Relaxed structures from a DFT study of an O vacancy near the interface of amorphous Al2O3 on amorphous InGa3Zn2O8

They can include metastable forms and reference structures, such as a clean host or a free molecule. Learned potentials proposed many of the starting structures, and made any amorphous part.

A periodic cell (Al52Ga30In10O157Zn20, charge +1, net moment 1 μB), relaxed in HSE06:
269
Lattice="11 0 0 0 11 0 0 0 25.3497" pbc="T T T"
Ga 8.37 3.913 0.221
O 7.853 9.376 0.238
O 0.272 9.904 0.301
In 2.541 3.903 0.39
Zn 7.474 0.3 0.686
Zn 3.587 0.705 0.666
O 5.601 7.19 0.702
Ga 5.549 5.24 0.944
Ga 9.573 9.107 0.931
Ga 3.462 7.331 0.964
O 3.69 5.463 1.129
O 5.792 3.187 1.212
O 8.918 5.471 1.2
O 1.519 7.703 1.179
In 10.964 6.187 1.256
O 9.007 2.876 1.625
O 2.951 2.326 1.684
Zn 10.951 2.898 1.679
O 0.328 1.007 1.785
O 3.261 10.175 1.774
Zn 1.444 9.648 1.895
O 6.24 0.362 2.195
O 8.975 10.537 2.2
O 9.842 7.804 2.318
O 0.691 4.505 2.421
Ga 6.069 2.109 2.639
O 3.933 7.861 2.737
O 5.976 5.514 2.791
Zn 8.271 6.496 2.755
O 7.181 8.036 3.076
Ga 10.316 0.349 3.181
Zn 8.592 3.861 3.184
Ga 5.578 7.277 3.342
Ga 2.808 2.05 3.464
Ga 3.842 9.949 3.472
In 7.234 10.025 3.461
O 0.386 9.791 3.598
O 4.658 2.521 3.873
O 7.393 2.468 3.863
Zn 4.717 4.557 3.854
O 0.887 6.757 3.914
Ga 10.649 8.088 3.962
Ga 1.289 4.851 4.138
O 2.841 0.402 4.183
Zn 2.733 7.207 4.181
O 8.59 5.327 4.346
O 5.376 9.821 4.448
O 1.843 3.05 4.621
O 3.129 5.339 4.607
O 10.141 1.485 4.661
O 2.927 8.931 5.03
Zn 1.598 10.354 5.144
O 8.368 10.65 5.062
Ga 8.267 1.557 5.208
O 5.2 7.257 5.19
Ga 5.301 2.456 5.648
O 5.744 4.244 5.636
O 9.86 7.962 5.599
O 0.66 4.917 5.942
Ga 4.56 8.848 5.962
O 6.561 1.234 6.093
In 7.611 5.09 6.185
Zn 4.619 5.861 6.345
O 8.554 2.947 6.516
O 0.317 10.276 6.531
Zn 10.732 1.127 6.609
In 2.325 3.723 6.623
Zn 10.814 6.579 6.638
Zn 10.226 3.886 6.685
In 9.097 9.555 6.678
O 3.917 2.327 6.868
O 4.551 10.4 7.075
Ga 6.311 10.847 7.274
O 9.295 5.513 7.387
O 7.175 9.251 7.443
O 0.635 2.608 7.5
O 6.242 6.03 7.577
O 3.529 5.077 7.734
O 1.234 7.387 7.677
O 4.185 7.99 7.806
O 9.162 0.523 7.897
Ga 0.876 9.12 7.886
Ga 4.352 1.728 8.569
In 7.972 2.245 8.553
O 10.1 9.123 8.636
O 2.201 10.1 8.633
O 6.127 1.084 8.702
Zn 2.794 6.676 8.708
Ga 3.958 9.624 8.723
In 6.198 7.759 8.826
Ga 5.377 4.8 8.887
O 7.077 4.045 9.029
Zn 8.743 5.194 9.273
Ga 0.326 2.696 9.357
O 4.472 3.248 9.623
O 9.596 3.261 9.574
Ga 9.649 10.896 9.723
O 1.605 3.939 9.837
O 5.475 9.56 9.773
O 4.883 6.264 9.941
O 7.875 7.174 9.902
O 0.186 0.934 9.961
Ga 9.549 7.941 10.013
Zn 1.935 0.161 10.229
O 10.203 6.27 10.247
O 8.229 0.938 10.461
Zn 6.337 0.159 10.577
O 2.169 6.903 10.657
Ga 3.091 3.356 10.821
O 9.753 9.477 11.074
In 0.752 5.383 11.214
O 2.909 9.782 11.182
O 2.47 1.712 11.429
In 9.178 2.539 11.693
Ga 4.402 6.38 11.736
Zn 7.802 6.275 11.786
Ga 2.188 8.296 11.922
O 5.333 0.967 12.04
O 0.012 3.506 12.046
O 3.555 4.665 12.034
O 8.221 4.431 12.122
Zn 3.689 0.077 12.443
O 6.056 6.943 12.361
Ga 1.087 1.483 12.758
O 10.303 1.04 12.852
Ga 9.846 9.084 12.904
O 3.508 7.499 12.977
O 8.493 7.81 12.968
O 0.629 8.3 13
O 0.654 5.62 13.292
Ga 6.187 1.824 13.393
O 2.013 0.003 13.459
Ga 6.736 8.234 13.539
O 8.032 2.07 13.57
O 6.009 3.638 13.648
Al 0.177 4.019 13.843
Zn 4.148 4.128 13.765
Al 7.845 4.056 13.813
O 6.591 10.028 13.777
O 1.405 2.738 14.003
Al 0.723 7.035 14.284
O 9.732 10.002 14.48
Ga 9.471 0.923 14.599
O 9.546 3.968 14.575
O 7.522 5.583 14.771
Al 3.771 7.493 14.831
O 4.235 5.696 15.002
O 5.539 1.345 15.107
O 5.803 7.598 15.087
O 3.428 9.296 15.086
Al 2.063 10.459 15.122
O 2.124 6.792 15.259
O 10.36 7.267 15.334
Al 6.505 10.832 15.315
O 3.339 3.421 15.499
Al 5.909 5.776 15.616
Al 8.792 6.484 15.723
Al 1.531 2.495 15.793
O 0.865 4.276 15.803
Al 2.566 5.116 15.844
O 8.088 0.385 15.905
O 10.591 1.893 15.882
O 2.352 0.939 16.024
Al 10.008 8.975 15.982
O 0.747 9.637 16.024
O 8.313 8.203 16.094
Al 4.842 2.687 16.159
Al 9.871 3.551 16.369
O 5.88 4.113 16.464
O 5.794 9.786 16.515
Al 6.648 8.202 16.738
Al 4.127 9.347 16.733
O 9.064 5.171 16.913
O 8.18 2.866 16.963
O 4.103 7.63 16.991
O 6.76 6.36 17.163
Al 7.397 4.416 17.354
Al 8.06 1.207 17.478
O 2.649 5.289 17.589
O 2.982 10.196 17.64
O 4.415 1.941 17.657
O 1.653 2.568 17.745
Al 1.237 9.624 17.754
Al 2.791 1.025 17.901
Al 2.943 6.96 18.136
O 10.284 9.12 18.075
O 10.441 3.477 18.18
O 1.495 7.959 18.228
O 6.638 0.61 18.334
Al 1.294 4.326 18.355
O 9.472 0.817 18.468
Al 0.037 1.803 18.507
O 6.935 8.522 18.466
O 1.006 0.213 18.566
O 0.232 5.729 18.597
Al 9.572 5.062 18.944
Al 7.353 6.822 18.927
Al 10.856 7.437 18.946
O 7.615 4.785 19.075
O 9.102 6.866 19.062
Al 5.242 1.552 19.211
Al 9.565 10.251 19.328
Al 6.48 10.054 19.386
O 4.821 9.358 19.643
O 3.506 0.938 19.659
O 3.563 6.785 19.759
O 6.067 2.912 20.134
O 1.988 4.241 20.073
O 6.065 6.437 20.091
O 0.586 1.904 20.225
O 8.071 10.076 20.212
Al 1.089 0.157 20.462
Al 6.246 4.7 20.528
O 5.821 0.464 20.628
Al 5.008 7.833 20.622
O 2.204 9.751 20.593
O 9.883 4.708 20.673
O 0.282 7.51 20.668
Al 3.881 10.476 20.668
Al 3.041 5.496 20.82
O 10.545 10.326 20.757
Al 1.397 3.031 21.247
O 4.465 4.599 21.396
Al 6.675 1.821 21.482
Al 0.134 5.842 21.522
Al 1.821 8.156 21.525
O 6.346 8.6 21.595
O 1.889 6.252 21.915
O 3.685 8.192 21.869
Al 7.708 9.578 21.878
O 8.349 2.351 21.986
O 7.283 4.881 22.035
Al 8.972 4.222 22.147
O 1.093 0.413 22.261
O 2.773 2.447 22.259
O 0.499 3.973 22.401
O 4.003 10.935 22.481
Al 10.722 10.185 22.579
Al 4.227 3.377 22.653
O 9.193 9.066 22.713
O 5.716 2.443 22.848
O 9.878 6.046 22.763
O 7.206 0.103 22.85
Al 2.563 0.819 23.038
O 0.906 8.835 23.037
Al 6.662 5.776 23.441
O 5.096 6.41 23.434
Al 8.532 1.356 23.467
Al 9.337 7.484 23.543
Al 4.298 7.926 23.469
Al 5.469 10.82 23.508
O 10.036 0.478 23.88
O 9.328 3.792 23.951
O 7.668 7.119 24.042
Al 0.091 3.964 24.075
O 5.465 9.159 24.135
O 4.118 3.48 24.416
O 2.966 8.036 24.631
O 2.146 0.56 24.696
Al 5.774 2.598 24.77
O 6.699 4.587 24.831
Al 1.126 8.393 24.778
O 5.192 0.861 24.911
O 7.597 1.92 24.877
O 0.961 5.142 25.041
O 10.341 7.712 24.996
O 0.559 2.595 25.091
Al 6.649 8.198 25.05
Al 0.438 0.756 25.241

A periodic cell (Al52Ga30In10O157Zn20), relaxed in HSE06:
269
Lattice="11 0 0 0 11 0 0 0 25.3497" pbc="T T T"
Ga 8.37 3.902 0.215
O 7.854 9.372 0.235
O 0.274 9.893 0.291
In 2.534 3.886 0.404
Zn 7.509 0.309 0.71
Zn 3.593 0.683 0.671
O 5.592 7.171 0.684
Ga 9.572 9.099 0.927
Ga 5.542 5.224 0.955
Ga 3.464 7.319 0.968
O 3.684 5.451 1.122
O 5.787 3.173 1.218
O 8.923 5.455 1.199
O 1.517 7.694 1.181
In 10.969 6.177 1.27
O 9.009 2.859 1.611
O 2.959 2.301 1.686
Zn 10.948 2.873 1.675
O 0.323 0.985 1.786
O 3.265 10.135 1.754
Zn 1.436 9.65 1.896
O 6.238 0.349 2.191
O 8.973 10.537 2.188
O 9.83 7.8 2.309
O 0.706 4.475 2.394
Ga 6.059 2.094 2.654
Zn 8.263 6.481 2.749
O 3.934 7.832 2.744
O 5.968 5.497 2.796
O 7.169 8.017 3.053
Ga 10.307 0.339 3.197
Zn 8.598 3.84 3.177
Ga 5.576 7.254 3.375
Ga 2.821 2.014 3.469
Ga 3.838 9.889 3.458
In 7.226 10.005 3.457
O 0.38 9.78 3.595
O 7.412 2.446 3.842
O 4.659 2.49 3.893
Zn 4.719 4.53 3.876
O 0.852 6.729 3.884
Ga 10.634 8.081 3.958
Ga 1.281 4.802 4.121
O 2.845 0.351 4.159
Zn 2.702 7.168 4.171
O 8.578 5.311 4.334
O 5.373 9.745 4.426
O 1.837 3.002 4.612
O 3.103 5.308 4.551
O 10.134 1.486 4.668
O 2.926 8.881 5.021
O 8.395 10.634 5.028
Ga 8.248 1.536 5.21
O 5.217 7.195 5.215
Zn 1.614 10.32 5.153
O 5.732 4.207 5.639
O 9.825 7.955 5.582
Ga 5.257 2.421 5.704
O 0.607 4.859 5.889
Ga 4.56 8.796 5.966
O 6.532 1.176 6.05
In 7.601 5.046 6.172
Zn 4.621 5.818 6.401
O 8.507 2.925 6.523
O 0.32 10.246 6.52
Zn 10.747 1.098 6.616
In 2.303 3.69 6.621
Zn 10.77 6.524 6.569
Zn 10.206 3.835 6.707
In 9.07 9.553 6.679
O 3.889 2.304 6.906
O 4.51 10.356 7.048
Ga 6.25 10.846 7.3
O 9.277 5.477 7.375
O 7.142 9.246 7.411
O 0.625 2.596 7.501
O 6.253 5.945 7.615
O 1.179 7.309 7.616
O 3.424 5.089 7.689
O 4.209 7.948 7.79
O 9.2 0.515 7.898
Ga 0.829 9.039 7.86
In 7.963 2.212 8.564
Zn 2.757 6.678 8.644
O 10.069 9.101 8.617
O 6.095 1.101 8.692
Ga 4.165 1.637 8.676
Ga 3.942 9.6 8.716
O 2.152 9.863 8.704
In 6.202 7.737 8.815
Ga 5.48 4.761 8.992
O 7.162 4.024 9.166
Zn 8.809 5.173 9.285
Ga 0.37 2.688 9.377
O 9.63 3.232 9.544
O 4.503 3.277 9.617
O 5.487 9.54 9.738
Ga 9.742 10.914 9.726
O 1.634 3.965 9.832
O 7.882 7.166 9.907
Zn 2.262 0.397 9.965
O 0.308 0.921 9.958
O 4.936 6.259 9.954
Ga 9.543 7.949 10.013
O 10.244 6.291 10.229
O 8.266 0.929 10.449
Zn 6.309 0.171 10.532
O 2.249 6.966 10.651
Ga 3.133 3.4 10.818
O 9.771 9.485 11.066
In 0.827 5.441 11.175
O 2.932 9.899 11.177
O 2.514 1.828 11.568
In 9.146 2.547 11.651
Ga 4.358 6.451 11.711
Zn 7.759 6.288 11.776
O 10.984 3.539 11.947
Ga 2.208 8.418 11.892
O 5.369 0.991 12.03
O 3.531 4.736 12.036
O 8.241 4.458 12.141
Zn 3.667 0.184 12.418
O 6.029 6.982 12.365
Ga 1.101 1.514 12.784
O 10.304 1.109 12.865
Ga 9.853 9.091 12.891
O 3.486 7.564 12.979
O 8.487 7.829 12.959
O 0.639 8.315 12.976
O 0.643 5.625 13.273
Ga 6.191 1.848 13.39
O 2.003 0.041 13.492
Ga 6.733 8.265 13.531
O 8.035 2.108 13.582
O 6.007 3.663 13.642
Al 0.072 4.024 13.669
Zn 4.151 4.178 13.749
Al 7.842 4.072 13.82
O 6.606 10.055 13.788
O 1.293 2.821 14.055
Al 0.736 7.046 14.254
O 9.742 10.022 14.465
Ga 9.475 0.948 14.602
O 9.566 4.011 14.587
O 7.525 5.6 14.776
Al 3.762 7.518 14.82
O 4.243 5.729 15.006
O 5.541 1.37 15.107
O 5.813 7.625 15.091
O 3.417 9.312 15.104
Al 2.062 10.485 15.141
O 2.12 6.786 15.252
O 10.367 7.284 15.304
Al 6.508 10.858 15.32
O 3.334 3.446 15.479
Al 5.913 5.804 15.619
Al 8.805 6.496 15.714
Al 1.486 2.516 15.83
O 8.096 0.401 15.907
O 10.578 1.906 15.909
Al 2.588 5.13 15.877
O 2.343 0.972 16.032
Al 10.014 8.989 15.961
O 0.742 9.657 16.037
O 0.897 4.28 16.098
O 8.327 8.214 16.098
Al 4.833 2.711 16.152
Al 9.899 3.58 16.391
O 5.878 4.135 16.461
O 5.797 9.811 16.519
Al 6.654 8.222 16.734
Al 4.131 9.368 16.739
O 9.065 5.191 16.915
O 8.18 2.885 16.955
O 4.119 7.657 17.007
O 6.762 6.379 17.166
Al 7.399 4.432 17.35
Al 8.071 1.227 17.479
O 2.72 5.319 17.618
O 2.978 10.218 17.641
O 4.417 1.962 17.654
O 1.647 2.537 17.8
Al 1.232 9.633 17.768
Al 2.791 1.042 17.913
O 10.289 9.119 18.09
O 10.412 3.473 18.216
Al 1.269 4.351 18.23
Al 2.967 6.987 18.154
O 1.507 7.97 18.236
O 6.644 0.625 18.331
O 9.468 0.821 18.484
Al 0.034 1.811 18.546
O 6.941 8.54 18.463
O 0.991 0.203 18.597
O 0.219 5.748 18.565
Al 7.354 6.837 18.927
Al 10.857 7.443 18.947
Al 9.573 5.069 18.952
O 7.611 4.795 19.073
O 9.099 6.874 19.084
Al 5.249 1.564 19.206
Al 9.568 10.252 19.336
Al 6.485 10.071 19.384
O 3.522 0.943 19.659
O 4.831 9.366 19.654
O 3.568 6.814 19.784
O 1.957 4.264 20.037
O 6.072 2.923 20.13
O 6.068 6.45 20.093
O 8.071 10.075 20.219
O 0.57 1.891 20.264
Al 1.078 0.148 20.483
Al 6.245 4.71 20.523
O 5.834 0.476 20.626
Al 5.01 7.84 20.639
O 2.207 9.752 20.597
O 9.885 4.712 20.678
O 0.294 7.502 20.668
Al 3.881 10.481 20.672
Al 3.029 5.49 20.793
O 10.537 10.315 20.776
Al 1.399 3.058 21.221
O 4.456 4.595 21.377
Al 6.673 1.836 21.48
Al 0.146 5.835 21.525
Al 1.831 8.151 21.528
O 6.347 8.598 21.615
O 1.902 6.25 21.918
O 3.689 8.213 21.884
Al 7.709 9.576 21.884
O 8.347 2.351 21.989
O 7.282 4.883 22.035
Al 8.973 4.229 22.148
O 2.766 2.451 22.245
O 1.096 0.387 22.283
O 0.51 3.985 22.4
O 4.009 10.947 22.48
Al 4.219 3.384 22.649
Al 10.721 10.169 22.593
O 9.19 9.057 22.723
O 5.714 2.455 22.846
O 9.88 6.044 22.761
O 7.206 0.096 22.859
Al 2.564 0.827 23.04
O 0.904 8.815 23.041
Al 6.658 5.768 23.445
O 5.091 6.398 23.411
Al 8.527 1.347 23.466
Al 9.335 7.475 23.549
Al 4.298 7.915 23.478
Al 5.47 10.811 23.513
O 10.029 0.47 23.885
O 9.332 3.792 23.947
O 7.665 7.108 24.049
Al 0.097 3.96 24.073
O 5.46 9.152 24.144
O 4.107 3.473 24.414
O 2.964 8.018 24.634
O 2.151 0.559 24.699
Al 5.767 2.594 24.771
O 6.694 4.576 24.833
Al 1.127 8.375 24.781
O 5.186 0.86 24.904
O 7.594 1.917 24.875
O 0.961 5.136 25.042
O 10.341 7.699 24.998
O 0.558 2.584 25.085
Al 6.649 8.193 25.057
Al 0.44 0.745 25.239

A periodic cell (Al52Ga30In10O157Zn20), relaxed in HSE06:
269
Lattice="11 0 0 0 11 0 0 0 25.3497" pbc="T T T"
Ga 8.38 3.937 0.226
O 7.861 9.36 0.228
O 0.264 9.895 0.281
In 2.529 3.893 0.424
Zn 7.529 0.304 0.723
Zn 3.582 0.667 0.668
O 5.607 7.185 0.712
Ga 9.574 9.078 0.929
Ga 5.537 5.229 0.962
Ga 3.445 7.335 0.981
O 3.683 5.467 1.122
O 5.774 3.163 1.218
O 8.952 5.476 1.182
In 10.986 6.182 1.248
O 1.514 7.715 1.173
O 9.006 2.845 1.58
O 0.337 0.98 1.749
O 2.971 2.288 1.681
Zn 10.945 2.871 1.663
O 3.262 10.118 1.752
Zn 1.418 9.688 1.899
O 6.243 0.318 2.197
O 8.964 10.536 2.165
O 0.777 4.463 2.338
O 9.863 7.79 2.316
Ga 6.013 2.064 2.64
O 5.974 5.495 2.8
Zn 8.309 6.411 2.807
O 3.933 7.823 2.758
O 7.228 7.986 3.12
Ga 10.28 0.381 3.151
Zn 8.65 3.671 3.241
Ga 5.6 7.263 3.346
Ga 2.816 1.996 3.461
Ga 3.831 9.863 3.46
In 7.259 9.992 3.486
O 0.36 9.826 3.602
O 7.313 2.408 3.879
O 4.636 2.489 3.907
Zn 4.785 4.521 3.923
O 0.935 6.716 3.852
Ga 10.699 8.068 3.952
Ga 1.299 4.808 4.078
O 2.848 0.336 4.153
O 8.643 5.194 4.331
Zn 2.78 7.126 4.264
O 9.995 1.791 4.351
O 5.386 9.734 4.42
O 1.775 2.949 4.588
O 3.117 5.218 4.632
O 2.912 8.895 5.029
O 8.559 10.639 4.998
Ga 8.244 1.494 5.201
O 5.136 7.19 5.174
Zn 1.59 10.355 5.162
O 9.915 7.896 5.568
Ga 5.323 2.389 5.689
O 5.831 4.174 5.663
O 0.533 4.714 5.813
Zn 10.532 3.064 5.872
Ga 4.555 8.805 5.963
O 6.566 1.111 6.069
In 7.739 4.938 6.231
Zn 4.722 5.806 6.405
O 8.653 2.817 6.524
In 2.374 3.724 6.563
Zn 10.729 6.338 6.602
O 0.352 10.164 6.575
In 9.117 9.466 6.68
O 3.932 2.3 6.877
O 4.506 10.363 7.048
O 7.148 9.215 7.347
Ga 6.256 10.808 7.348
O 0.75 2.515 7.495
O 9.185 5.636 7.461
O 1.318 7.092 7.489
O 6.267 5.943 7.632
Zn 0.162 0.682 7.675
O 3.549 5.022 7.712
O 4.213 7.947 7.781
Ga 0.887 8.787 7.803
O 9.19 0.356 8.146
O 10.133 8.779 8.463
Ga 4.177 1.632 8.645
In 8.009 2.202 8.556
O 6.118 1.103 8.698
Zn 2.833 6.595 8.692
Ga 3.911 9.594 8.7
O 2.097 9.8 8.671
In 6.199 7.735 8.782
Ga 5.431 4.743 8.946
O 7.131 3.987 9.108
Ga 0.374 2.838 9.326
Zn 8.777 5.146 9.265
O 4.49 3.241 9.638
O 9.629 3.236 9.601
O 5.484 9.569 9.692
O 0.315 0.948 9.769
Zn 2.31 0.383 9.945
O 1.635 4.045 9.863
O 4.866 6.245 9.949
Ga 9.518 7.905 9.932
Ga 9.642 0.023 9.993
O 7.816 7.24 9.955
O 10.106 6.247 10.385
Zn 6.249 0.208 10.543
O 8.194 1.036 10.596
O 2.132 6.983 10.617
Ga 3.122 3.408 10.829
O 9.777 9.471 11.015
In 0.77 5.461 11.242
O 2.932 9.894 11.157
O 2.468 1.808 11.502
In 9.157 2.657 11.712
Ga 4.416 6.424 11.739
Zn 7.818 6.322 11.765
Ga 2.199 8.4 11.852
O 5.335 1 12.066
O 10.998 3.583 12.062
O 3.553 4.726 12.052
O 8.176 4.476 12.167
Zn 3.65 0.167 12.431
O 6.059 6.965 12.394
O 10.295 1.064 12.778
Ga 1.085 1.506 12.752
O 3.492 7.561 12.947
Ga 9.863 9.096 12.874
O 8.499 7.85 12.977
O 0.639 8.339 12.972
O 0.697 5.657 13.323
Ga 6.203 1.835 13.412
O 1.992 0.028 13.478
Ga 6.743 8.269 13.545
O 8.047 2.107 13.624
O 6.005 3.646 13.692
Al 0.173 4.064 13.845
Zn 4.15 4.156 13.761
O 6.602 10.059 13.802
Al 7.827 4.094 13.852
O 1.363 2.757 14.022
Al 0.744 7.093 14.274
O 9.737 10.039 14.445
Ga 9.461 0.955 14.57
O 9.546 4.035 14.589
O 7.508 5.617 14.802
Al 3.768 7.533 14.792
O 4.228 5.736 14.994
O 5.546 1.368 15.132
O 5.796 7.635 15.097
O 3.426 9.321 15.101
Al 2.063 10.488 15.131
O 2.131 6.844 15.271
O 10.363 7.308 15.315
Al 6.507 10.855 15.339
O 3.334 3.453 15.495
Al 5.892 5.819 15.635
Al 8.804 6.51 15.719
Al 1.521 2.524 15.797
O 0.867 4.307 15.833
Al 2.564 5.154 15.841
O 8.1 0.391 15.919
O 10.57 1.921 15.869
O 2.347 0.97 16.033
Al 9.997 9.014 15.954
O 0.734 9.669 16.025
O 8.314 8.228 16.097
Al 4.838 2.72 16.159
Al 9.866 3.58 16.371
O 5.862 4.153 16.483
O 5.79 9.812 16.537
Al 6.646 8.228 16.75
Al 4.125 9.361 16.746
O 9.062 5.205 16.924
O 8.168 2.898 16.957
O 4.124 7.652 17.027
O 6.752 6.391 17.181
Al 7.389 4.452 17.355
Al 8.062 1.235 17.477
O 2.652 5.316 17.589
O 2.972 10.218 17.638
O 4.409 1.971 17.658
O 1.645 2.589 17.751
Al 1.225 9.644 17.757
Al 2.786 1.047 17.9
Al 2.945 6.984 18.143
O 10.285 9.143 18.087
O 10.432 3.497 18.18
O 1.493 7.979 18.229
O 6.64 0.637 18.335
Al 1.29 4.352 18.342
O 9.47 0.845 18.474
Al 0.034 1.826 18.517
O 6.943 8.548 18.477
O 1.001 0.233 18.569
O 0.226 5.752 18.593
Al 9.567 5.083 18.945
Al 7.351 6.845 18.938
Al 10.853 7.459 18.95
O 7.611 4.805 19.079
O 9.099 6.887 19.077
Al 5.24 1.575 19.207
Al 9.563 10.276 19.33
Al 6.478 10.077 19.393
O 4.817 9.374 19.64
O 3.502 0.957 19.656
O 3.557 6.802 19.768
O 6.065 2.929 20.135
O 1.983 4.258 20.067
O 6.06 6.452 20.097
O 0.584 1.917 20.231
O 8.071 10.108 20.217
Al 1.089 0.169 20.464
Al 6.242 4.714 20.534
O 5.811 0.482 20.622
Al 5.003 7.85 20.623
O 2.207 9.762 20.59
O 9.88 4.715 20.668
O 0.286 7.519 20.67
Al 3.882 10.496 20.664
Al 3.038 5.507 20.822
O 10.546 10.338 20.758
Al 1.402 3.046 21.244
O 4.459 4.606 21.398
Al 6.666 1.833 21.486
Al 0.133 5.847 21.521
Al 1.825 8.166 21.528
O 6.347 8.62 21.58
O 1.887 6.26 21.919
O 3.687 8.198 21.876
Al 7.71 9.589 21.877
O 8.343 2.356 21.985
O 7.28 4.886 22.04
Al 8.973 4.232 22.148
O 1.098 0.422 22.26
O 2.774 2.458 22.258
O 0.495 3.985 22.392
O 4.006 10.941 22.474
Al 10.723 10.19 22.578
Al 4.223 3.393 22.668
O 9.193 9.066 22.706
O 7.197 0.105 22.843
O 9.867 6.05 22.75
O 5.711 2.458 22.851
Al 2.569 0.826 23.038
O 0.911 8.843 23.032
O 5.093 6.401 23.429
Al 8.522 1.357 23.466
Al 6.659 5.767 23.455
Al 9.331 7.485 23.541
Al 4.295 7.916 23.477
Al 5.467 10.81 23.512
O 10.03 0.479 23.865
O 9.328 3.793 23.947
O 7.663 7.115 24.037
Al 0.096 3.96 24.069
O 5.467 9.147 24.131
O 4.109 3.48 24.428
O 2.965 8.028 24.631
O 2.146 0.541 24.688
Al 5.763 2.582 24.782
O 6.699 4.587 24.849
Al 1.127 8.395 24.777
O 5.166 0.855 24.898
O 7.58 1.898 24.872
O 0.971 5.143 25.017
O 10.346 7.703 24.98
O 0.567 2.585 25.069
Al 6.65 8.191 25.058
Al 0.438 0.746 25.222
